Relaxed structures: C2/m Sc2Si2O7(110) on I-42d AgGaSe2(101)

3 cells of Sc2Si2O7(110) on 2 of AgGaSe2(101), with [1-12] along [11-1]; the film is strained by +4.5% and −4.1% in the plane and +0.4% along its normal. The learned potential PET-MAD placed the film on the substrate, for up to three pairs of terminations. DFT then relaxed up to 6 Å on each side of the interface, with the rest of the substrate held and the rest of the film rigid, and the same atoms of each slab alone.

The interface (20 Ag, 20 Ga, 84 O, 24 Sc, 40 Se and 24 Si atoms), relaxed in r2SCAN+rVV10:
212
Lattice="-2.9908 6.2408 0 -8.9723 -6.2408 0 0 0 60.48" pbc="T T F"
Se -8.079 0.16 7.395
Se -2.098 0.16 7.395
Ag -6.172 -1.287 7.942
Ag -3.182 4.954 7.942
Ag -9.279 -4.776 8.729
Ag -6.289 1.465 8.729
Se -10.332 -2.358 9.222
Se -4.35 -2.357 9.222
Ga -8.891 -0.385 9.557
Ga -2.909 -0.385 9.557
Se -7.261 -4.753 10.331
Se -4.271 1.488 10.331
Ga -5.976 -2.797 10.972
Ga -2.985 3.444 10.972
Se -7.48 -0.981 11.456
Se -1.499 -0.981 11.456
Ag -8.972 -5.225 12.277
Ag -5.981 1.016 12.277
Se -7.661 2.934 12.933
Se -1.679 2.934 12.933
Ag -8.972 -1.388 13.589
Ag -2.991 -1.388 13.589
Se -10.468 0.619 14.407
Se -4.486 0.619 14.407
Ga -5.981 -3.792 14.902
Ga -2.991 2.449 14.902
Se -7.293 -1.873 15.558
Se -4.302 4.367 15.558
Ga -8.972 -6.196 16.214
Ga -5.981 0.045 16.214
Se -7.477 1.875 16.709
Se -1.495 1.875 16.709
Ag -8.972 -2.359 17.527
Ag -5.981 3.882 17.527
Se -10.652 -0.44 18.183
Se -4.67 -0.44 18.183
Ag -8.972 1.478 18.839
Ag -2.991 1.478 18.839
Se -7.477 -2.756 19.657
Se -4.486 3.485 19.657
Ga -5.982 -0.925 20.152
Ga -2.991 5.315 20.152
Se -7.293 0.993 20.808
Se -1.311 0.993 20.808
Ga -8.972 -3.329 21.464
Ga -5.981 2.912 21.464
Se -10.468 -1.499 21.959
Se -4.486 -1.499 21.959
Ag -8.972 0.508 22.777
Ag -2.991 0.508 22.777
Se -7.661 -3.814 23.433
Se -4.67 2.426 23.433
Ag -5.981 -1.896 24.089
Ag -2.991 4.345 24.089
Se -7.477 0.111 24.907
Se -1.495 0.111 24.907
Ga -8.972 -4.3 25.402
Ga -5.981 1.941 25.402
Se -10.284 -2.381 26.058
Se -4.302 -2.381 26.058
Ga -8.972 -0.463 26.714
Ga -2.991 -0.463 26.714
Se -7.477 -4.873 27.209
Se -4.486 1.368 27.209
Ag -6.066 -2.784 28.023
Ag -2.896 3.299 28.099
Se -1.546 -0.909 28.636
Se -7.817 -0.971 28.711
Ag -8.901 -5.155 29.4
Ag -5.798 0.617 29.388
Se -7.341 2.767 29.877
Se -1.493 2.984 30.327
Ga -2.862 -1.683 30.47
Ga -9.125 -1.248 30.76
Se -4.247 0.02 31.401
Se -10.225 0.787 31.472
Ga -5.809 -3.484 31.754
Ga -3.045 2.006 31.897
Se -7.235 -1.632 32.102
Se -4.847 3.474 32.356
O -4.999 -3.109 33.444
O -10.374 -1.343 33.749
O -2.615 1.823 33.751
O -8.77 -3.672 33.958
O -6.584 0.825 34.023
Sc -5.562 -0.829 34.117
Sc -7.927 -5.421 34.244
O -0.93 -0.291 34.217
Sc -3.218 3.962 34.399
Si -7.575 1.971 34.547
Si -9.366 -2.331 34.611
Si -2.334 0.457 34.636
O -3.704 -0.408 34.818
O -9.015 1.417 35.129
O -8.243 -1.47 35.398
O -10.541 -2.711 35.7
O -6.873 2.735 35.814
O -4.176 3.237 36.049
O -5.868 -1.158 36.134
O -8.265 -5.287 36.234
O -2.08 0.775 36.23
Si -7.371 -1.367 36.779
Si -5.576 2.852 36.809
Si -0.659 0.736 37.079
Sc -4.232 -0.463 37.229
Sc -9.343 1.543 37.226
Sc -2.359 3.587 37.467
O -7.433 -2.807 37.569
O -7.917 -0.069 37.633
O -5.398 1.406 37.581
O -5.984 4.148 37.745
O -3.458 5.487 37.712
O -1.029 1.966 38.082
O -10.031 -1.762 38.823
O -5.592 -1.097 38.789
O -3.082 0.302 38.841
O -10.566 0.966 38.797
O -8.07 2.376 38.804
O -3.691 3.063 38.863
Sc -8.65 -3.388 39.25
Sc -6.656 0.772 39.25
Sc -4.662 4.933 39.25
Si -5.551 -2.513 39.633
Si -10.535 -0.433 39.633
Si -3.557 1.647 39.633
O -6.965 -2.774 40.393
O -4.971 1.387 40.393
O -2.977 5.548 40.393
O -4.505 -2.281 40.827
O -9.489 -0.201 40.827
O -2.511 1.88 40.827
O -9.017 -3.863 41.252
O -7.023 0.297 41.252
O -5.029 4.458 41.252
Si -3.451 -2.046 42.013
Si -8.436 0.035 42.013
Si -1.458 2.115 42.013
Sc -7.327 -3.253 42.396
Sc -5.333 0.908 42.396
Sc -3.339 5.068 42.396
O -8.374 -1.385 42.825
O -3.962 -0.717 42.837
O -1.396 0.695 42.825
O -8.947 1.363 42.837
O -6.38 2.775 42.825
O -1.969 3.444 42.837
O -8.619 -3.848 43.927
O -6.055 -2.436 43.915
O -11.039 -0.355 43.915
O -6.625 0.312 43.927
O -4.061 1.725 43.915
O -4.632 4.473 43.927
Sc -9.668 -1.983 44.356
Sc -2.689 0.097 44.356
Sc -7.674 2.178 44.356
Si -8.563 -5.269 44.739
Si -6.569 -1.108 44.739
Si -4.575 3.052 44.739
O -7.983 -1.368 45.498
O -1.004 0.712 45.498
O -5.989 2.792 45.498
O -7.516 -5.036 45.932
O -5.523 -0.876 45.932
O -3.529 3.285 45.932
O -10.035 -2.458 46.357
O -3.056 -0.378 46.357
O -8.041 1.702 46.357
Si -4.469 -0.64 47.119
Si -9.454 1.44 47.119
Si -2.476 3.52 47.119
Sc -8.345 -1.848 47.502
Sc -1.367 0.233 47.502
Sc -6.351 2.313 47.502
O -6.974 -3.472 47.943
O -4.408 -2.061 47.931
O -9.392 0.02 47.931
O -4.981 0.689 47.943
O -2.414 2.1 47.931
O -2.987 4.849 47.943
O -9.047 -5.186 48.919
O -7.053 -1.026 48.919
O -5.059 3.135 48.919
O -9.572 -2.428 49.086
O -2.594 -0.348 49.086
O -7.578 1.733 49.086
Sc -5.703 -2.628 49.45
Sc -10.688 -0.547 49.45
Sc -3.709 1.533 49.45
Si -9.487 -3.887 49.822
Si -7.493 0.274 49.822
Si -5.499 4.434 49.822
O -3.949 -2.019 50.557
O -8.933 0.061 50.557
O -1.955 2.141 50.557
O -8.367 -3.895 50.97
O -6.373 0.265 50.97
O -4.38 4.426 50.97
O -6.139 -2.786 51.508
O -11.124 -0.706 51.508
O -4.145 1.375 51.508
Si -7.532 -3.318 52.251
Si -5.538 0.843 52.251
Si -3.544 5.003 52.251
Sc -4.435 -2.351 52.456
Sc -9.419 -0.271 52.456
Sc -2.441 1.809 52.456
O -8.378 -2.051 52.84
O -1.4 0.029 52.84
O -6.384 2.11 52.84
O -7.025 -4.635 53.081
O -5.031 -0.474 53.081
O -3.037 3.686 53.081

The strained slab of C2/m Sc2Si2O7(110) alone (84 O, 24 Sc and 24 Si atoms), relaxed in r2SCAN+rVV10:
132
Lattice="-2.9908 6.2408 0 -8.9723 -6.2408 0 0 0 33.6" pbc="T T F"
O -5.118 -2.817 7.123
O -10.362 -1.231 7.134
O -8.738 -3.565 7.247
O -6.743 0.855 7.299
O -2.763 1.888 7.267
O -1.057 -0.331 7.524
Sc -5.654 -0.909 7.643
Sc -7.998 -5.372 7.678
Sc -3.163 3.762 7.786
Si -7.663 2.059 7.904
Si -9.349 -2.25 7.952
Si -2.424 0.478 8.002
O -3.81 -0.378 8.213
O -9.101 1.433 8.511
O -8.149 -1.458 8.725
O -10.503 -2.649 9.077
O -6.903 2.592 9.289
O -4.193 3.23 9.447
O -8.354 -5.262 9.599
O -5.873 -1.121 9.625
O -2.142 0.698 9.64
Si -7.394 -1.357 10.192
Si -5.592 2.823 10.223
Si -0.722 0.721 10.473
Sc -4.198 -0.44 10.623
Sc -9.337 1.561 10.606
Sc -2.363 3.599 10.861
O -7.475 -2.804 10.956
O -7.967 -0.07 11.029
O -5.365 1.402 11.033
O -5.988 4.137 11.145
O -3.458 5.488 11.119
O -1.056 1.972 11.464
O -10.039 -1.768 12.225
O -5.61 -1.093 12.209
O -10.573 0.959 12.18
O -8.084 2.377 12.197
O -3.074 0.293 12.258
O -3.678 3.065 12.263
Sc -8.657 -3.391 12.649
Sc -6.663 0.769 12.649
Sc -4.67 4.93 12.649
Si -5.558 -2.516 13.033
Si -10.543 -0.436 13.033
Si -3.564 1.644 13.033
O -6.972 -2.776 13.792
O -4.979 1.384 13.792
O -2.985 5.545 13.792
O -4.512 -2.284 14.226
O -9.497 -0.203 14.226
O -2.518 1.877 14.226
O -9.024 -3.866 14.651
O -7.031 0.294 14.651
O -5.037 4.455 14.651
Si -3.459 -2.049 15.413
Si -8.444 0.032 15.413
Si -1.465 2.112 15.413
Sc -7.335 -3.256 15.796
Sc -5.341 0.905 15.796
Sc -3.347 5.065 15.796
O -8.382 -1.388 16.225
O -3.97 -0.72 16.236
O -1.403 0.692 16.225
O -8.955 1.361 16.236
O -6.388 2.772 16.225
O -1.976 3.441 16.236
O -8.627 -3.851 17.326
O -6.062 -2.439 17.315
O -11.047 -0.358 17.315
O -6.633 0.309 17.326
O -4.068 1.722 17.315
O -4.639 4.47 17.326
Sc -9.675 -1.986 17.755
Sc -2.697 0.094 17.755
Sc -7.681 2.175 17.755
Si -8.57 -5.272 18.138
Si -6.576 -1.111 18.138
Si -4.582 3.05 18.138
O -7.99 -1.371 18.898
O -1.012 0.709 18.898
O -5.997 2.789 18.898
O -7.524 -5.039 19.332
O -5.53 -0.879 19.332
O -3.536 3.282 19.332
O -10.043 -2.461 19.756
O -3.064 -0.381 19.756
O -8.049 1.699 19.756
Si -4.477 -0.643 20.518
Si -9.462 1.437 20.518
Si -2.483 3.517 20.518
Sc -8.353 -1.851 20.901
Sc -1.374 0.23 20.901
Sc -6.359 2.31 20.901
O -6.982 -3.475 21.342
O -4.415 -2.063 21.33
O -9.4 0.017 21.33
O -4.988 0.686 21.342
O -2.421 2.097 21.33
O -2.994 4.846 21.342
O -9.054 -5.189 22.318
O -7.06 -1.029 22.318
O -5.066 3.132 22.318
O -9.58 -2.431 22.485
O -2.601 -0.351 22.485
O -7.586 1.73 22.485
Sc -5.711 -2.631 22.85
Sc -10.696 -0.55 22.85
Sc -3.717 1.53 22.85
Si -9.494 -3.89 23.221
Si -7.501 0.271 23.221
Si -5.507 4.431 23.221
O -3.956 -2.022 23.956
O -8.941 0.058 23.956
O -1.962 2.138 23.956
O -8.375 -3.898 24.369
O -6.381 0.262 24.369
O -4.387 4.423 24.369
O -6.147 -2.789 24.907
O -11.131 -0.709 24.907
O -4.153 1.372 24.907
Si -7.539 -3.321 25.65
Si -5.545 0.84 25.65
Si -3.552 5 25.65
Sc -4.442 -2.354 25.855
Sc -9.427 -0.274 25.855
Sc -2.448 1.806 25.855
O -8.386 -2.054 26.239
O -1.407 0.027 26.239
O -6.392 2.107 26.239
O -7.032 -4.638 26.48
O -5.039 -0.477 26.48
O -3.045 3.684 26.48

The interface (20 Ag, 20 Ga, 84 O, 24 Sc, 40 Se and 24 Si atoms), relaxed in r2SCAN+rVV10:
212
Lattice="-2.9908 6.2408 0 -8.9723 -6.2408 0 0 0 60.48" pbc="T T F"
Se -10.371 -2.275 7.176
Se -4.39 -2.275 7.176
Se -7.354 -4.644 7.996
Se -4.364 1.597 7.996
Ga -9.325 -0.515 8.266
Ga -3.344 -0.515 8.266
Ga -5.98 -2.857 8.851
Ga -2.99 3.384 8.851
Se -7.338 -0.884 9.48
Se -1.356 -0.884 9.48
Ag -8.812 -5.023 10.152
Ag -5.821 1.218 10.152
Se -7.69 2.935 10.871
Se -1.709 2.935 10.871
Ag -8.972 -1.395 11.491
Ag -2.991 -1.395 11.491
Se -10.468 0.619 12.346
Se -4.486 0.619 12.346
Ga -5.981 -3.792 12.841
Ga -2.991 2.449 12.841
Se -7.293 -1.873 13.497
Se -4.302 4.367 13.497
Ga -8.972 -6.196 14.153
Ga -5.981 0.045 14.153
Se -7.477 1.875 14.648
Se -1.495 1.875 14.648
Ag -8.972 -2.359 15.466
Ag -5.981 3.882 15.466
Se -10.652 -0.44 16.122
Se -4.67 -0.44 16.122
Ag -8.972 1.478 16.778
Ag -2.991 1.478 16.778
Se -7.477 -2.756 17.596
Se -4.486 3.485 17.596
Ga -5.982 -0.925 18.091
Ga -2.991 5.315 18.091
Se -7.293 0.993 18.747
Se -1.311 0.993 18.747
Ga -8.972 -3.329 19.403
Ga -5.981 2.912 19.403
Se -10.468 -1.499 19.898
Se -4.486 -1.499 19.898
Ag -8.972 0.508 20.716
Ag -2.991 0.508 20.716
Se -7.661 -3.814 21.372
Se -4.67 2.426 21.372
Ag -5.981 -1.896 22.028
Ag -2.991 4.345 22.028
Se -7.477 0.111 22.846
Se -1.495 0.111 22.846
Ga -8.972 -4.3 23.341
Ga -5.981 1.941 23.341
Se -10.284 -2.381 23.997
Se -4.302 -2.381 23.997
Ga -8.972 -0.463 24.653
Ga -2.991 -0.463 24.653
Se -7.477 -4.873 25.148
Se -4.486 1.368 25.148
Ag -5.981 -2.866 25.966
Ag -2.991 3.374 25.966
Se -7.661 -0.948 26.622
Se -1.679 -0.948 26.622
Ag -5.963 0.929 27.268
Ag -8.927 -5.298 27.364
Se -7.432 2.975 28.035
Se -1.503 2.97 28.119
Ga -8.965 -1.45 28.587
Ga -2.956 -1.47 28.599
Se -4.327 0.429 29.221
Se -10.121 0.564 29.287
Ga -5.832 -3.697 29.93
Ga -3.02 2.353 29.929
Se -7.416 -1.917 30.39
Se -4.487 4.201 30.411
Ag -0.233 0.252 30.676
Ag -6.172 0.348 31.039
Ag -9.008 -3.251 31.772
Se -2.084 1.516 31.925
Se -7.698 2.171 31.977
Ag -3.267 -2.062 32.483
O -7.74 -4.902 33.912
O -4.085 3.006 33.974
O -9.282 -2.546 34.086
O -6.353 -1.742 34.052
O -2.431 -0.791 34.162
O -8.118 0.362 34.447
Sc -3.499 1.114 34.395
Sc -5.856 -3.621 34.499
Sc -10.02 -0.696 34.515
Si -8.691 -3.883 34.797
Si -6.685 -0.367 34.834
Si -4.413 4.342 34.821
O -5.336 0.55 34.945
O -2.975 4.986 35.335
O -0.929 1.593 35.567
O -7.507 -3.497 35.872
O -4.82 -3.091 36.196
O -5.08 3.836 36.248
O -9.696 -0.893 36.437
O -3.231 1.242 36.407
O -6.896 -0.592 36.485
Si -1.723 1.481 37.011
Si -6.474 3.552 37.061
Si -8.345 -0.612 37.292
Sc -2.758 4.802 37.442
Sc -4.889 0.566 37.46
Sc -6.715 -3.494 37.663
O -1.645 2.925 37.782
O -3.746 -1.271 37.867
O -1.147 0.196 37.853
O -8.606 0.869 37.924
O -6.094 2.229 37.975
O -8.026 -1.865 38.284
O -8.02 -4.357 39.033
O -10.483 -0.841 39.004
O -3.49 1.22 39.018
O -4.003 3.995 39.038
O -5.415 -2.942 39.073
O -6.02 -0.165 39.09
Sc -9.408 -2.729 39.47
Sc -2.429 -0.649 39.47
Sc -7.414 1.431 39.47
Si -5.528 -1.524 39.854
Si -10.513 0.557 39.854
Si -3.535 2.637 39.854
O -4.114 -1.263 40.613
O -9.099 0.817 40.613
O -2.12 2.897 40.613
O -8.568 -5.917 41.047
O -6.575 -1.756 41.047
O -4.581 2.404 41.047
O -9.041 -2.254 41.472
O -2.062 -0.174 41.472
O -7.047 1.907 41.472
Si -7.628 -1.991 42.234
Si -0.649 0.089 42.234
Si -5.634 2.169 42.234
Sc -3.752 -0.784 42.617
Sc -8.737 1.296 42.617
Sc -1.758 3.376 42.617
O -9.684 -4.732 43.046
O -7.69 -0.571 43.046
O -5.696 3.589 43.046
O -7.117 -3.32 43.057
O -5.123 0.84 43.057
O -3.129 5.001 43.057
O -9.438 -2.269 44.147
O -5.025 -1.601 44.136
O -2.46 -0.189 44.147
O -10.009 0.479 44.136
O -7.444 1.892 44.147
O -3.031 2.559 44.136
Sc -8.39 -4.134 44.576
Sc -6.396 0.026 44.576
Sc -4.402 4.187 44.576
Si -4.51 -2.929 44.959
Si -9.495 -0.849 44.959
Si -2.517 1.232 44.959
O -8.081 -0.588 45.719
O -1.103 1.492 45.719
O -6.087 3.572 45.719
O -5.557 -3.161 46.153
O -10.541 -1.081 46.153
O -3.563 0.999 46.153
O -8.023 -3.659 46.577
O -6.029 0.501 46.577
O -4.035 4.662 46.577
Si -6.61 -3.397 47.339
Si -4.616 0.764 47.339
Si -2.622 4.925 47.339
Sc -9.713 -4.27 47.722
Sc -7.719 -0.109 47.722
Sc -5.725 4.051 47.722
O -6.672 -1.977 48.151
O -4.105 -0.565 48.163
O -11.656 0.104 48.151
O -9.089 1.515 48.163
O -4.678 2.184 48.151
O -2.111 3.596 48.163
O -9.011 -0.931 49.139
O -2.033 1.149 49.139
O -7.017 3.229 49.139
O -8.486 -3.689 49.306
O -6.492 0.471 49.306
O -4.498 4.632 49.306
Sc -5.376 -1.41 49.67
Sc -10.361 0.671 49.67
Sc -3.382 2.751 49.67
Si -8.571 -2.231 50.042
Si -1.592 -0.15 50.042
Si -6.577 1.93 50.042
O -7.13 -2.018 50.777
O -0.152 0.062 50.777
O -5.137 2.143 50.777
O -9.69 -2.222 51.19
O -2.712 -0.142 51.19
O -7.697 1.938 51.19
O -4.94 -1.251 51.728
O -9.925 0.829 51.728
O -2.946 2.909 51.728
Si -10.526 -2.799 52.471
Si -3.547 -0.719 52.471
Si -8.532 1.361 52.471
Sc -8.639 -5.846 52.676
Sc -6.645 -1.686 52.676
Sc -4.651 2.475 52.676
O -9.68 -4.067 53.06
O -7.686 0.094 53.06
O -5.692 4.255 53.06
O -6.048 -3.563 53.301
O -11.033 -1.483 53.301
O -4.054 0.598 53.301
